Relaxed structures from a DFT study of Br on Te's site at the coherent twin boundary on (111) in CdTe (F-43m)

They can include metastable forms and reference structures, such as a clean host or a free molecule. Learned potentials proposed many of the starting structures, and made any amorphous part.

A guest at one site (BrCd120Te119, charge +1), relaxed in r2SCAN:
240
Lattice="13.9106 -8.0313 0 0 16.0625 0 0 0 37.8799" pbc="T T T"
Te 6.942 -4.007 2.825
Te 11.576 -4.037 2.81
Br 0 0.001 2.832
Te 4.626 0.025 2.81
Te 9.274 0.001 2.827
Te 2.335 3.993 2.81
Te 6.97 4.024 2.825
Te 11.62 4.013 2.81
Te 0.001 8.015 2.825
Te 4.637 8.032 2.827
Te 9.286 8.056 2.81
Te 2.292 12.044 2.81
Cd 9.246 -5.338 3.803
Cd 2.445 -1.412 3.83
Cd 6.95 -1.33 3.781
Cd 11.589 -1.347 3.781
Cd 4.665 2.694 3.803
Cd 9.284 2.679 3.781
Cd 0 2.824 3.831
Cd 11.468 6.621 3.829
Cd 2.323 6.684 3.781
Cd 6.962 6.701 3.781
Cd 0 10.676 3.803
Cd 4.628 10.71 3.781
Te 9.259 -5.345 6.624
Te 11.59 -1.35 6.612
Te 2.291 -1.322 6.621
Te 6.946 -1.33 6.612
Te 0.001 2.645 6.622
Te 4.653 2.686 6.625
Te 9.286 2.682 6.612
Te 2.321 6.681 6.612
Te 6.965 6.701 6.612
Te 11.621 6.709 6.621
Te 0.001 10.691 6.624
Te 4.626 10.713 6.612
Cd 11.563 -6.676 7.595
Cd 4.631 -2.673 7.569
Cd 9.263 -2.665 7.583
Cd 6.972 1.343 7.583
Cd 11.589 1.324 7.583
Cd 2.349 1.356 7.595
Cd 0.001 5.348 7.569
Cd 4.649 5.366 7.583
Cd 9.28 5.358 7.569
Cd 2.323 9.355 7.583
Cd 6.941 9.374 7.583
Cd 0 13.352 7.595
Te 11.591 -6.691 10.421
Te 4.633 -2.674 10.403
Te 9.271 -2.675 10.415
Te 2.32 1.34 10.42
Te 6.959 1.341 10.415
Te 11.593 1.335 10.415
Te 0 5.35 10.403
Te 4.641 5.356 10.415
Te 9.278 5.357 10.403
Te 2.319 9.366 10.415
Te 6.952 9.372 10.415
Te 0 13.384 10.421
Cd 9.268 -5.351 11.371
Cd 2.322 -1.34 11.374
Cd 6.952 -1.337 11.368
Cd 11.594 -1.342 11.368
Cd 0 2.68 11.374
Cd 4.643 2.681 11.371
Cd 9.277 2.68 11.368
Cd 2.318 6.689 11.368
Cd 6.96 6.694 11.368
Cd 11.59 6.692 11.375
Cd 0 10.702 11.371
Cd 4.634 10.712 11.368
Te 9.273 -5.354 14.201
Te 2.319 -1.338 14.202
Te 6.954 -1.339 14.198
Te 11.594 -1.339 14.198
Te 0 2.678 14.202
Te 4.638 2.678 14.201
Te 9.275 2.679 14.198
Te 2.318 6.692 14.198
Te 6.957 6.693 14.198
Te 11.592 6.693 14.203
Te 0 10.708 14.201
Te 4.637 10.71 14.198
Cd 9.274 0 15.147
Cd 4.637 8.032 15.147
Cd 6.955 -4.015 15.152
Cd 11.591 -4.015 15.153
Cd 0 0 15.153
Cd 4.638 0.001 15.153
Cd 2.32 4.016 15.153
Cd 6.956 4.016 15.152
Cd 11.593 4.015 15.153
Cd 0 8.031 15.152
Cd 9.273 8.032 15.153
Cd 2.319 12.046 15.153
Te 6.955 -4.015 17.986
Te 11.592 -4.015 17.987
Te 0 0 17.987
Te 4.637 0 17.987
Te 9.274 0 17.982
Te 2.319 4.016 17.987
Te 6.956 4.016 17.986
Te 11.593 4.015 17.987
Te 0 8.031 17.986
Te 4.637 8.031 17.982
Te 9.274 8.032 17.987
Te 2.319 12.047 17.987
Cd 11.592 -6.693 18.934
Cd 4.637 -2.677 18.933
Cd 9.273 -2.676 18.933
Cd 2.319 1.339 18.934
Cd 6.957 1.338 18.933
Cd 11.592 1.338 18.933
Cd 0 5.354 18.933
Cd 4.638 5.355 18.933
Cd 9.274 5.354 18.933
Cd 2.319 9.369 18.933
Cd 6.954 9.37 18.933
Cd 0 13.385 18.934
Te 11.592 -6.693 21.772
Te 4.637 -2.677 21.771
Te 9.274 -2.677 21.771
Te 2.319 1.339 21.772
Te 6.956 1.339 21.771
Te 11.592 1.338 21.771
Te 0 5.354 21.771
Te 4.637 5.355 21.771
Te 9.274 5.354 21.771
Te 2.319 9.369 21.771
Te 6.955 9.37 21.771
Te 0 13.386 21.772
Cd 9.274 -5.354 22.713
Cd 2.318 -1.338 22.715
Cd 6.955 -1.339 22.715
Cd 11.593 -1.339 22.715
Cd 0 2.677 22.715
Cd 4.637 2.677 22.713
Cd 9.274 2.678 22.715
Cd 2.318 6.692 22.715
Cd 6.956 6.693 22.715
Cd 11.592 6.693 22.715
Cd 0 10.708 22.713
Cd 4.637 10.709 22.715
Te 9.275 -5.355 25.556
Te 2.318 -1.338 25.557
Te 6.954 -1.339 25.556
Te 11.593 -1.34 25.556
Te 0 2.677 25.557
Te 4.636 2.677 25.556
Te 9.274 2.679 25.556
Te 2.317 6.692 25.556
Te 6.957 6.692 25.556
Te 11.593 6.693 25.557
Te 0 10.709 25.556
Te 4.637 10.71 25.556
Cd 6.957 -4.017 26.5
Cd 11.592 -4.017 26.501
Cd 0 0 26.5
Cd 4.636 0 26.501
Cd 9.274 0 26.494
Cd 2.318 4.015 26.501
Cd 6.954 4.015 26.5
Cd 11.593 4.016 26.501
Cd 0 8.033 26.5
Cd 4.637 8.031 26.494
Cd 9.275 8.031 26.501
Cd 2.318 12.048 26.501
Te 9.274 0 29.345
Te 4.637 8.031 29.345
Te 6.96 -4.018 29.351
Te 11.594 -4.016 29.353
Te 0 0 29.353
Te 4.635 -0.001 29.353
Te 2.317 4.015 29.353
Te 6.951 4.013 29.351
Te 11.592 4.018 29.353
Te 0 8.037 29.351
Te 9.275 8.03 29.353
Te 2.319 12.049 29.353
Cd 9.278 -5.357 30.292
Cd 2.317 -1.338 30.29
Cd 6.957 -1.339 30.28
Cd 11.592 -1.337 30.28
Cd 0 2.675 30.29
Cd 4.633 2.675 30.292
Cd 9.272 2.676 30.28
Cd 2.319 6.695 30.28
Cd 6.954 6.692 30.28
Cd 11.594 6.694 30.29
Cd 0 10.713 30.292
Cd 4.639 10.708 30.28
Te 9.28 -5.358 33.143
Te 2.318 -1.338 33.143
Te 6.959 -1.339 33.128
Te 11.591 -1.336 33.128
Te 0 2.676 33.143
Te 4.631 2.673 33.143
Te 9.272 2.675 33.128
Te 2.32 6.696 33.128
Te 6.952 6.693 33.128
Te 11.593 6.693 33.143
Te 0 10.716 33.143
Te 4.639 10.706 33.128
Cd 11.597 -6.695 34.08
Cd 4.643 -2.68 34.055
Cd 9.276 -2.676 34.064
Cd 2.314 1.336 34.08
Cd 6.955 1.337 34.064
Cd 11.591 1.34 34.064
Cd 0 5.361 34.054
Cd 4.635 5.355 34.064
Cd 9.268 5.351 34.055
Cd 2.32 9.371 34.064
Cd 6.956 9.368 34.064
Cd 0 13.391 34.079
Te 11.58 -6.685 36.948
Te 4.652 -2.685 36.906
Te 9.273 -2.674 36.915
Te 2.331 1.346 36.949
Te 6.959 1.338 36.915
Te 11.59 1.336 36.915
Te 9.26 5.346 36.906
Te 0 5.371 36.906
Te 4.638 5.358 36.915
Te 2.321 9.367 36.915
Te 6.952 9.369 36.915
Te 0 13.371 36.948
Cd 0 0 37.718
Cd 11.599 -3.986 37.843
Cd 4.659 -0.02 37.843
Cd 2.312 4.045 37.843
Cd 11.564 4.007 37.843
Cd 9.252 8.011 37.843
Cd 2.347 12.038 37.843
Cd 6.967 -4.022 37.864
Cd 9.274 0 37.865
Cd 6.944 4.009 37.864
Cd 0 8.045 37.864
Cd 4.637 8.031 37.865

A guest at one site (BrCd120Te119, charge +1), relaxed in r2SCAN:
240
Lattice="13.9106 -8.0313 0 0 16.0625 0 0 0 37.8799" pbc="T T T"
Te 6.958 -4.017 2.83
Te 11.594 -4.016 2.831
Te 0.001 0 2.833
Te 4.637 -0.001 2.831
Te 9.274 -0.001 2.832
Te 2.318 4.015 2.831
Te 6.953 4.014 2.83
Te 11.592 4.016 2.83
Te 0 8.034 2.83
Te 4.637 8.031 2.832
Te 9.275 8.03 2.83
Te 2.319 12.048 2.831
Cd 9.276 -5.356 3.77
Cd 2.319 -1.339 3.772
Cd 6.955 -1.34 3.768
Cd 11.594 -1.339 3.768
Cd 0.001 2.677 3.772
Cd 4.635 2.676 3.771
Cd 9.273 2.678 3.768
Cd 2.317 6.693 3.768
Cd 6.956 6.691 3.768
Cd 11.592 6.692 3.771
Cd 0 10.711 3.77
Cd 4.638 10.709 3.768
Te 9.276 -5.355 6.616
Te 2.317 -1.338 6.619
Te 6.952 -1.34 6.614
Te 11.594 -1.34 6.614
Te 0 2.676 6.619
Te 4.634 2.676 6.617
Te 9.273 2.68 6.614
Te 2.315 6.692 6.614
Te 6.957 6.691 6.614
Te 11.593 6.694 6.618
Te 0 10.712 6.616
Te 4.637 10.712 6.614
Cd 9.273 -2.676 7.549
Cd 6.956 1.339 7.549
Cd 11.591 1.339 7.548
Cd 4.637 5.356 7.549
Cd 2.319 9.37 7.549
Cd 6.954 9.37 7.548
Cd 11.594 -6.693 7.56
Cd 4.634 -2.675 7.561
Cd 2.316 1.338 7.561
Cd -0.001 5.352 7.56
Cd 9.276 5.356 7.56
Cd -0.001 13.388 7.56
Te 11.591 -6.692 10.418
Te 4.63 -2.673 10.418
Te 9.271 -2.673 10.403
Te 13.909 -2.683 10.418
Te 2.316 1.339 10.419
Te 6.957 1.34 10.403
Te 11.589 1.337 10.402
Te 4.637 5.357 10.403
Te 9.278 5.359 10.417
Te 13.909 5.356 10.418
Te 2.319 9.368 10.403
Te 6.951 9.371 10.402
Cd 9.266 -5.35 11.33
Cd 6.954 -1.335 11.339
Cd 11.589 -1.338 11.34
Cd 4.641 2.681 11.33
Cd 9.274 2.677 11.339
Cd 13.909 2.671 11.33
Cd 2.319 6.693 11.339
Cd 6.954 6.696 11.339
Cd 4.634 10.708 11.34
Cd 13.909 -5.357 11.353
Cd 2.313 -1.336 11.354
Cd 11.595 6.696 11.353
Te 9.258 -5.345 14.181
Te 13.909 -5.338 14.222
Te 2.329 -1.345 14.223
Te 6.956 -1.336 14.189
Te 11.588 -1.335 14.189
Te 4.649 2.686 14.181
Te 9.272 2.676 14.189
Te 2.319 6.696 14.189
Te 6.951 6.695 14.189
Te 11.577 6.687 14.222
Te -0.001 10.693 14.181
Te 4.637 10.706 14.19
Cd 13.908 -8.03 14.989
Cd 6.943 -4.008 15.138
Cd 11.563 -4.006 15.117
Cd 4.657 0.021 15.118
Cd 9.272 0.002 15.138
Cd 13.909 -0.012 15.138
Cd 2.345 4.026 15.117
Cd 6.965 4.024 15.137
Cd 11.598 3.988 15.117
Cd 4.635 8.032 15.138
Cd 9.25 8.053 15.118
Cd 2.31 12.02 15.117
Br 13.909 -8.03 17.986
Te 6.968 -4.022 17.979
Te 11.618 -4.012 17.964
Te 4.624 -0.023 17.965
Te 9.273 0.001 17.98
Te 2.29 4.02 17.964
Te 6.94 4.008 17.978
Te 11.574 4.039 17.963
Te 0 8.049 17.979
Te 4.637 8.032 17.98
Te 9.286 8.008 17.964
Te 2.334 12.07 17.964
Cd 9.282 -2.677 18.935
Cd 6.949 1.332 18.935
Cd 11.587 1.348 18.934
Cd 4.627 5.354 18.935
Cd 2.322 9.379 18.935
Cd 6.961 9.363 18.934
Cd 11.472 -6.621 18.981
Cd 4.663 -2.691 18.957
Cd 13.909 -2.644 18.957
Cd 2.443 1.414 18.985
Cd 9.244 5.34 18.956
Cd -0.001 13.236 18.985
Te 11.62 -6.708 21.773
Te 4.654 -2.686 21.779
Te 9.287 -2.68 21.766
Te 2.291 1.323 21.776
Te 6.946 1.331 21.766
Te 11.59 1.352 21.766
Te 9.259 5.346 21.778
Te 0.001 5.373 21.779
Te 4.626 5.351 21.766
Te 2.322 9.383 21.766
Te 6.966 9.362 21.765
Te 0.001 13.418 21.776
Cd 9.28 -5.356 22.719
Cd 2.349 -1.355 22.743
Cd 6.972 -1.342 22.733
Cd 11.589 -1.322 22.733
Cd -0.001 2.711 22.743
Cd 4.633 2.675 22.72
Cd 9.263 2.666 22.732
Cd 2.324 6.708 22.733
Cd 6.941 6.69 22.732
Cd 11.564 6.677 22.741
Cd 0.001 10.714 22.72
Cd 4.649 10.697 22.733
Te 9.283 -5.359 25.548
Te 4.63 2.672 25.548
Te 0.001 10.717 25.548
Te 2.321 -1.34 25.563
Te 6.961 -1.341 25.56
Te 11.594 -1.334 25.56
Te 0.001 2.679 25.563
Te 9.271 2.675 25.559
Te 2.32 6.697 25.56
Te 6.952 6.69 25.559
Te 11.592 6.692 25.562
Te 4.643 10.706 25.56
Cd 6.964 -4.02 26.514
Cd 11.591 -4.011 26.519
Cd 0.001 0 26.519
Cd 4.644 -0.001 26.519
Cd 9.275 0 26.524
Cd 2.322 4.021 26.519
Cd 6.949 4.011 26.513
Cd 11.59 4.011 26.518
Cd 0.001 8.039 26.514
Cd 4.638 8.031 26.524
Cd 9.269 8.03 26.518
Cd 2.323 12.042 26.519
Te 6.954 4.013 29.35
Te 6.959 -4.019 29.35
Te 11.593 -4.016 29.354
Te 0.001 -0.001 29.354
Te 4.639 -0.001 29.354
Te 9.275 -0.001 29.357
Te 2.32 4.015 29.354
Te 11.593 4.014 29.353
Te 0.001 8.033 29.35
Te 4.638 8.03 29.358
Te 9.274 8.03 29.353
Te 2.32 12.045 29.353
Cd 9.276 -5.356 30.307
Cd 2.32 -1.34 30.306
Cd 6.957 -1.342 30.306
Cd 11.595 -1.339 30.306
Cd 0.001 2.677 30.306
Cd 4.637 2.675 30.308
Cd 9.273 2.677 30.305
Cd 2.317 6.693 30.306
Cd 6.956 6.689 30.305
Cd 11.593 6.691 30.305
Cd 0.001 10.708 30.307
Cd 4.64 10.708 30.305
Te 9.275 -5.356 33.14
Te 2.319 -1.34 33.14
Te 6.956 -1.341 33.139
Te 11.594 -1.34 33.139
Te 0.001 2.676 33.14
Te 4.637 2.675 33.141
Te 9.274 2.676 33.139
Te 2.318 6.692 33.139
Te 6.956 6.69 33.139
Te 11.593 6.691 33.139
Te 0.001 10.708 33.14
Te 4.638 10.708 33.139
Cd 11.594 -6.695 34.088
Cd 4.638 -2.678 34.088
Cd 9.275 -2.678 34.086
Cd 2.319 1.337 34.088
Cd 6.956 1.336 34.086
Cd 11.592 1.338 34.086
Cd 0.001 5.353 34.088
Cd 4.637 5.353 34.087
Cd 9.274 5.353 34.087
Cd 2.32 9.369 34.086
Cd 6.956 9.368 34.086
Cd 0.001 13.385 34.088
Te 11.593 -6.694 36.926
Te 4.638 -2.678 36.926
Te 9.275 -2.678 36.925
Te 2.319 1.337 36.926
Te 6.956 1.337 36.925
Te 11.592 1.338 36.925
Te 0.001 5.354 36.926
Te 4.637 5.354 36.925
Te 9.274 5.353 36.925
Te 2.32 9.37 36.925
Te 6.956 9.368 36.924
Te 0.001 13.385 36.926
Cd 6.957 -4.017 37.867
Cd 11.593 -4.017 37.869
Cd 0.001 -0.001 37.871
Cd 4.637 -0.001 37.869
Cd 9.275 -0.001 37.869
Cd 2.319 4.015 37.869
Cd 6.955 4.014 37.867
Cd 11.593 4.015 37.868
Cd 0.001 8.032 37.868
Cd 4.637 8.03 37.869
Cd 9.275 8.03 37.868
Cd 2.319 12.047 37.868
